Relaxed structures from a DFT study of a regular Si-Si bond near the interface of SiO2 on Si(001) (model 2)

They can include metastable forms and reference structures, such as a clean host or a free molecule. Learned potentials proposed many of the starting structures, and made any amorphous part.

A periodic cell (H12O168Si334, charge +2), relaxed in HSE06:
514
Lattice="12.1738 12.1738 0 -12.1738 12.1738 0 0.0833 -0.0539 29.9199" pbc="T T T"
H -0.075 8.165 0.071
H -0.072 20.344 0.074
Si -3.137 6.935 0.228
Si -3.126 19.12 0.234
Si -5.165 10.742 0.547
Si 7.012 10.735 0.557
Si 4.101 5.263 0.691
O -4.339 7.924 0.704
O 7.836 7.921 0.71
Si 4.109 17.438 0.692
Si -11.22 12.55 0.766
Si 0.924 12.576 0.837
O -3.582 5.567 0.963
O -3.568 17.743 0.954
Si -2.129 3 1.102
O 3.903 6.812 1.1
Si -1.033 7.745 1.107
Si -2.13 15.181 1.106
O 3.933 18.987 1.11
Si -1.025 19.923 1.113
Si 0.004 4.093 1.232
O -10.114 11.418 1.17
O 2.041 11.432 1.176
Si 10.918 11.625 1.243
H -8.65 13.401 1.194
H 3.528 13.401 1.191
Si 4.916 13.929 1.246
Si 0.004 16.266 1.231
Si -1.271 11.635 1.286
Si -7.263 13.931 1.253
O 2.991 9.108 1.921
O 3.002 21.279 1.924
Si 7.309 8.846 1.971
Si -4.862 8.852 1.966
Si -6.019 12.226 2.231
Si 6.156 12.226 2.231
Si 1.137 2.32 2.265
Si -3.439 4.585 2.26
Si 1.128 14.513 2.305
Si -3.437 16.767 2.258
Si 3.548 7.661 2.443
Si -7.433 15.938 2.384
Si 4.747 15.936 2.382
Si -0.126 6.066 2.479
Si -1.178 9.647 2.488
Si -9.651 10.568 2.48
Si 2.515 10.572 2.479
Si -2.25 13.325 2.501
Si 9.934 13.306 2.481
Si -0.122 18.24 2.477
Si 3.561 19.835 2.45
Si -1.174 21.829 2.479
Si -6.574 8.024 3.55
Si 5.591 8.015 3.539
Si -3.14 9.2 3.642
Si 9.037 9.202 3.635
Si -7.81 11.507 3.636
Si 4.359 11.507 3.633
Si 7.942 12.837 3.646
Si -5.436 16.454 3.553
Si 6.74 16.452 3.557
Si 2.952 3.004 3.675
Si 1.793 6.68 3.716
Si -4.24 12.842 3.653
Si 2.958 15.186 3.683
Si 1.798 18.854 3.713
Si -1.897 5.46 3.84
Si 0.638 10.227 3.849
Si -1.897 17.641 3.839
Si 0.641 22.399 3.842
Si -0.51 1.805 3.86
Si -0.525 13.997 3.886
Si -6.034 6.136 4.916
Si 6.138 6.135 4.913
Si 4.945 9.73 5.038
Si -3.673 11.01 5.037
Si 8.5 11.004 5.033
Si -8.487 13.352 4.986
Si 3.681 13.353 4.984
Si -4.859 14.663 5.004
Si 7.317 14.656 5.001
Si 2.398 4.838 5.054
Si -2.529 7.359 5.056
Si -7.22 9.741 5.052
Si 0.05 12.119 5.141
Si 2.397 17.019 5.057
Si -2.527 19.538 5.054
Si 0.058 24.286 5.134
Si -1.185 3.65 5.153
Si 1.231 8.433 5.185
Si -1.195 15.841 5.17
Si 1.232 20.609 5.179
Si 4.299 5.487 6.316
Si 4.295 17.666 6.316
Si -4.308 6.718 6.419
Si -0.668 7.899 6.442
Si -9.062 9.108 6.418
Si 3.114 9.104 6.42
Si -5.452 10.394 6.439
Si 6.712 10.376 6.42
Si -1.832 11.56 6.421
Si 10.347 11.551 6.411
Si -10.271 12.747 6.423
Si 1.896 12.755 6.426
Si -6.677 14.022 6.364
Si 5.491 14.018 6.358
Si -3.055 15.224 6.437
Si 9.127 15.214 6.425
Si -4.309 18.892 6.415
Si -0.665 20.073 6.441
Si 0.625 4.276 6.489
Si 0.623 16.459 6.495
Si 6.101 12.204 7.745
Si -7.276 15.85 7.73
Si 4.888 15.851 7.723
Si 1.264 2.407 7.775
Si -3.654 4.884 7.762
Si -0.019 6.098 7.818
Si 3.698 7.279 7.757
Si 7.29 8.545 7.777
Si -4.881 8.551 7.779
Si -1.229 9.745 7.786
Si -9.675 10.937 7.784
Si 2.486 10.937 7.777
Si -6.052 12.23 7.775
Si -2.423 13.394 7.778
Si 9.751 13.379 7.765
Si 1.255 14.593 7.782
Si -3.659 17.065 7.774
Si -0.022 18.279 7.826
Si 3.691 19.459 7.753
Si -1.222 21.915 7.788
Si -0.579 1.792 9.119
Si 3.081 3.054 9.118
Si 1.846 6.73 9.121
Si -6.697 7.933 9.135
Si 5.486 7.932 9.149
Si -3.055 9.147 9.134
Si 9.119 9.138 9.13
Si 0.625 10.354 9.114
Si -7.864 11.595 9.13
Si 4.294 11.595 9.12
Si 7.93 12.774 9.11
Si -0.583 13.981 9.136
Si 3.069 15.235 9.124
Si -5.466 16.449 9.142
Si 6.705 16.436 9.116
Si 1.841 18.906 9.128
Si 0.634 22.523 9.121
Si -1.841 5.478 9.155
Si -4.221 12.817 9.161
Si -1.843 17.655 9.166
Si -1.214 3.616 10.458
Si 2.458 4.891 10.453
Si -6.048 6.112 10.464
Si 6.124 6.112 10.501
Si -2.433 7.338 10.486
Si 1.23 8.555 10.496
Si -7.282 9.776 10.489
Si 4.869 9.779 10.483
Si -3.63 10.978 10.503
Si 8.533 10.962 10.49
Si -12.137 12.149 10.512
Si 0.027 12.157 10.51
Si -8.48 13.404 10.497
Si 3.669 13.401 10.491
Si -4.843 14.641 10.533
Si 7.301 14.58 10.459
Si -1.21 15.81 10.489
Si 2.452 17.077 10.471
Si -2.434 19.512 10.497
Si 1.245 20.728 10.512
Si 0.616 4.274 11.778
Si 4.286 5.503 11.818
Si -4.245 6.746 11.844
Si -0.619 7.965 11.847
Si -5.461 10.391 11.845
Si 6.687 10.405 11.83
Si 9.13 15.153 11.8
Si 0.613 16.452 11.819
Si 4.306 17.663 11.802
Si -9.106 9.204 11.863
Si 3.04 9.219 11.852
Si -1.796 11.541 11.88
Si 10.368 11.525 11.866
Si -10.296 12.765 11.867
Si 1.858 12.767 11.871
Si -6.663 13.996 11.882
Si 5.492 13.986 11.851
Si -2.993 15.23 11.918
Si -4.231 18.945 11.89
Si -0.624 20.143 11.858
Si 1.275 2.47 13.122
Si -3.655 4.84 13.078
Si -0.048 6.091 13.114
Si 3.67 7.361 13.113
Si 3.767 19.53 13.113
Si -4.785 8.623 13.207
Si 7.306 8.632 13.211
Si -2.437 13.345 13.239
Si 9.723 13.332 13.196
Si 1.264 14.639 13.153
Si 4.928 15.845 13.166
Si -7.232 15.867 13.18
Si -3.615 17.124 13.243
Si 0.014 18.311 13.151
Si -1.176 9.752 13.317
Si -9.713 10.969 13.33
Si 2.424 10.973 13.336
Si -6.119 12.15 13.265
Si 6.02 12.153 13.251
Si -1.193 21.913 13.325
Si -0.556 1.82 14.419
Si 1.795 6.771 14.357
Si 1.906 18.92 14.361
Si 3.108 3.066 14.487
Si -1.89 5.439 14.45
Si -6.605 7.977 14.501
Si 5.472 7.983 14.498
Si -0.555 14.012 14.476
Si 3.115 15.211 14.489
Si 6.765 16.451 14.513
Si -4.282 12.71 14.6
Si 7.861 12.728 14.56
Si -5.411 16.467 14.6
Si -3.009 9.181 14.694
Si 9.069 9.284 14.676
Si -7.891 11.53 14.746
Si 4.251 11.525 14.735
Si 0.61 22.566 14.731
Si 0.605 10.382 14.763
Si -1.708 17.777 14.766
Si 2.525 5.006 15.653
Si 2.597 17.147 15.688
Si -1.198 3.608 15.758
Si -5.78 6.212 15.796
Si 6.218 6.221 15.833
Si 7.409 14.626 15.837
Si -2.749 7.126 15.857
Si -4.76 14.608 15.885
Si -1.15 15.77 15.9
Si 1.335 20.604 15.911
Si -0.02 0.167 15.979
Si 1.143 8.372 15.953
Si -0.007 12.352 16.035
Si -8.507 13.485 15.952
Si 3.673 13.469 15.971
Si -3.031 19.477 15.952
Si -7.258 9.598 16.085
Si 4.793 9.587 16.093
Si -3.656 10.998 16.139
Si 8.418 11.045 16.154
O -4.278 6.664 16.421
O -4.446 18.917 16.514
Si -0.433 19.211 16.642
Si 0.611 4.499 16.914
Si 4.146 6.053 17.038
Si 0.73 16.597 17.021
Si 4.281 18.189 17.013
Si -0.678 7.299 17.114
Si 10.092 12.457 17.173
Si -6.617 14.164 17.213
Si 5.584 14.167 17.187
Si -2.826 14.77 17.237
Si 9.361 14.772 17.158
Si 3.158 8.24 17.294
Si -2.056 12.452 17.254
Si -10.388 13.1 17.319
Si 3.334 20.384 17.291
Si 1.816 13.082 17.377
O -1.887 19.798 17.419
Si -5.381 9.979 17.524
Si 6.647 10.009 17.517
O -0.046 5.862 17.567
O 0.091 18.05 17.621
O 5.368 15.544 18.02
O -6.819 15.556 18.03
H 2.189 11.928 18.228
H -9.996 11.967 18.192
O -6.247 13.03 18.303
O 6.008 13.061 18.29
Si 1.464 3.02 18.468
O -0.795 8.099 18.512
O -3.03 3.31 18.634
Si 1.539 15.138 18.613
Si 4.272 4.398 18.674
O -3.069 15.538 18.683
Si 4.329 16.573 18.702
O -1.786 22.12 18.706
O 2.958 8.516 18.901
O 3.106 20.667 18.885
O 2.923 3.556 18.963
Si -6.142 11.591 19.019
Si 5.947 11.634 19.025
Si -2.012 20.573 18.987
O 2.983 15.744 19.07
O -2.247 10.156 19.157
Si 10.591 11.497 19.21
Si -4.84 8.384 19.309
Si 7.102 8.452 19.342
O -5.842 7.097 19.444
O -3.294 7.834 19.366
Si -1.674 11.644 19.406
O -3.49 20.171 19.404
O 6.177 7.116 19.477
Si -1.898 8.638 19.535
O -7.601 11.219 19.619
O 4.458 11.404 19.611
O -0.061 23.907 19.732
O 0.506 3.042 19.767
O -0.106 11.677 19.849
O 0.569 15.122 19.903
O -0.847 20.116 19.959
O 4.837 4.925 20.087
O 4.952 17.105 20.085
O -5.089 11.696 20.244
Si 8.958 15.247 20.23
O 6.975 11.619 20.274
Si -3.265 15.377 20.292
Si 2.904 8.321 20.513
H -5.063 9.193 20.527
O 9.596 11.764 20.457
O 8.047 13.942 20.458
Si 3.039 20.424 20.491
H 6.847 9.225 20.571
O -4.253 14.138 20.568
Si 5.501 18.518 20.632
Si 5.331 6.348 20.657
O -9.793 12.141 20.728
O -2.515 12.227 20.658
O 2.299 12.198 20.838
O -1.799 2.738 20.904
O -1.822 15.091 20.947
O 1.59 19.821 20.862
O -3.884 4.336 20.984
O 4.03 7.252 21
O 1.417 7.904 20.971
O -1.208 8.638 20.979
Si -8.497 11.188 20.959
Si 3.625 11.271 20.989
Si 8.191 12.417 20.96
Si -4.04 12.613 21.049
O -3.943 16.655 21.02
O 4.226 19.45 21
Si -11.373 12.111 21.069
Si -0.219 2.761 21.168
O -8.989 9.673 21.219
O 3.23 9.73 21.206
Si 0.726 12.071 21.196
Si -0.259 14.905 21.27
Si 0.042 19.822 21.306
O 0.301 1.331 21.684
O -0.453 18.348 21.69
O -0.477 6.357 21.84
Si 0 7.892 21.755
O 0.121 13.435 21.799
O -5.73 5.96 21.889
O -5.893 18.154 21.918
O -7.598 11.655 22.203
O 4.54 11.705 22.231
O 0.579 23.173 22.173
O 0.09 3.842 22.299
O 0.611 10.924 22.292
Si -4.887 16.935 22.326
Si 7.394 16.876 22.297
H 8.126 12.3 22.415
O 0.125 15.932 22.436
H -4.23 12.448 22.489
O -0.227 20.811 22.564
O 6.574 15.542 22.725
O -5.666 15.57 22.745
Si -0.175 5.269 22.98
Si -0.201 17.411 22.974
O 0.075 8.609 23.211
Si -0.052 22.255 23.308
O -3.893 5.131 23.579
Si 0.018 10.187 23.585
O -4.008 17.368 23.616
O 1.15 5.747 23.739
O 10.665 10.653 23.725
O -1.486 10.74 23.814
Si -7.615 12.112 23.752
Si 4.595 12.157 23.778
O -7.254 13.683 23.754
O 4.969 13.718 23.761
O 1.07 17.999 23.752
O -1.447 17.493 23.972
O -1.352 5.279 24.065
Si -6.123 14.777 24.089
Si 6.107 14.796 24.088
O -9.094 11.773 24.317
O 3.143 11.891 24.431
Si -2.735 4.737 24.646
O -6.51 11.351 24.633
O 5.715 11.366 24.611
Si -2.805 16.965 24.63
O 0.978 22.308 24.571
O -2.583 3.127 24.752
O -3.997 10.636 24.78
O 8.194 10.576 24.784
O -4.878 14.025 24.817
O 7.341 14.03 24.819
O -2.664 15.356 24.762
O 0.952 10.49 24.873
O 5.56 18.522 24.949
O 5.598 6.317 24.972
O 6.291 8.848 24.969
O -5.857 8.854 24.975
Si 9.718 11.036 24.987
Si -2.479 11.095 25.041
O 5.462 15.913 25.044
O 3.194 17.387 24.994
O 3.211 5.215 25.059
O -6.762 15.871 25.076
Si 1.629 5.388 25.225
O -2.549 12.712 25.225
O 9.654 12.655 25.172
Si 1.617 17.591 25.206
Si -9.899 10.796 25.321
Si -5.471 10.37 25.362
Si 6.71 10.356 25.359
Si 8.847 14.042 25.432
Si 4.722 5.072 25.514
Si 2.366 10.976 25.504
Si -3.383 14.085 25.452
Si 4.704 17.255 25.478
O 0.928 16.177 25.639
O 0.969 3.962 25.66
O -8.928 9.617 25.847
Si -6.156 7.574 25.893
Si 6.012 7.573 25.9
O 3.277 9.707 25.912
O -3.001 5.41 26.095
O -3.004 17.652 26.083
O 1.237 6.616 26.205
O -1.9 10.192 26.245
O 1.266 18.808 26.213
O -1.841 22.323 26.186
O 2.887 14.646 26.485
O -10.289 11.622 26.646
O -9.322 14.491 26.604
O -4.829 7.194 26.728
Si 1.35 2.875 26.808
O 7.335 7.234 26.76
Si 1.364 15.094 26.772
O 0.381 1.554 26.862
O -7.34 7.893 26.945
O 4.804 7.877 26.924
O 2.12 11.776 26.881
O 0.427 13.751 26.859
O -5.525 10.539 26.989
O 6.64 10.526 26.986
O 8.783 14.336 27.014
O -3.453 14.376 27.036
O 4.727 5.128 27.127
H 3.594 14.745 27.128
H -8.576 14.791 27.13
O 4.7 17.301 27.093
Si -3.932 5.98 27.291
Si -8.48 8.976 27.272
Si 3.699 8.977 27.3
Si -3.923 18.197 27.301
O -0.183 8.507 27.506
O -0.179 20.675 27.52
Si 1.055 7.426 27.596
Si -1.069 9.88 27.584
Si -11.342 12.349 27.619
Si 1.066 19.605 27.609
Si -1.097 22.027 27.578
Si 0.878 12.411 27.687
O 7.266 16.941 27.762
O -4.88 16.974 27.784
O 2.392 8.281 27.942
O -0.186 11.212 27.856
O -0.274 23.382 27.908
O 2.402 20.461 27.955
O -6.754 15.077 28.107
O 5.37 15.062 28.09
Si 5.726 16.651 28.142
O 1.18 3.672 28.186
O 1.212 15.866 28.167
Si -6.413 16.665 28.172
O 4.406 10.015 28.336
O -7.801 10.065 28.273
O 5.465 12.439 28.294
O -6.705 12.457 28.291
Si 5.809 10.843 28.37
Si -6.379 10.859 28.355
O -3.076 6.559 28.545
O -2.888 12.331 28.533
O 9.247 12.308 28.534
Si 8.851 13.874 28.543
O -3.052 18.764 28.547
Si -3.325 13.887 28.555
O 0.879 6.268 28.733
O 0.881 18.445 28.74
O -2.245 21.933 28.741
O -2.18 9.791 28.782
Si 5.828 13.828 29.048
O -10.836 12.795 29.102
Si -6.335 13.831 29.064
O 1.257 12.899 29.187
Si 1.293 4.793 29.318
O -4.742 13.96 29.319
O 7.42 13.991 29.272
Si 1.297 16.968 29.319
O -2.337 2.635 29.418
O -2.34 14.831 29.42
Si -2.794 11.092 29.607
Si 9.366 11.065 29.597
O -6.704 17.291 29.622
O 5.451 17.283 29.593
O 2.849 4.769 29.811
O 2.841 16.953 29.838
